Relaxed structures from a DFT study of gaseous Nb(NH2)3; name: triamidoniobium

They can include metastable forms and fragments. An ion may have rearranged or come apart. Learned potentials proposed many of the starting structures.

The neutral form of Nb(NH2)3 (6 H, 3 N and 1 Nb atoms, triplet), relaxed in ωB97X-D3(BJ):
10
pbc="F F F"
Nb -0.319 0.194 -0.041
N -1.15 -0.843 1.442
H -1.108 -0.543 2.408
H -1.557 -1.768 1.405
N -0.337 -0.24 -1.985
H -0.642 -1.095 -2.429
H 0.095 0.355 -2.682
N 1.349 1.124 0.519
H 2.255 0.698 0.666
H 1.414 2.118 0.699

The cation of Nb(NH2)3 (6 H, 3 N and 1 Nb atoms, charge +1, doublet), relaxed in ωB97X-D3(BJ):
10
pbc="F F F"
Nb -0.001 0 0
N -1.075 -0.866 1.328
H -1.807 -1.544 1.14
H -1.002 -0.718 2.331
N -0.267 -0.395 -1.854
H 0.259 0.012 -2.623
H -0.956 -1.044 -2.224
N 1.342 1.26 0.526
H 1.964 1.755 -0.107
H 1.543 1.54 1.482

The anion of Nb(NH2)3 (6 H, 3 N and 1 Nb atoms, charge -1, quartet), relaxed in ωB97X-D3(BJ):
10
pbc="F F F"
Nb 0 0.001 0
N -1.282 -0.816 1.426
H -2.094 -0.362 1.825
H -1.202 -1.736 1.841
N -0.416 -0.23 -2.029
H -0.1 -0.99 -2.619
H -0.975 0.396 -2.597
N 1.699 1.046 0.603
H 2.615 0.647 0.769
H 1.754 2.042 0.78
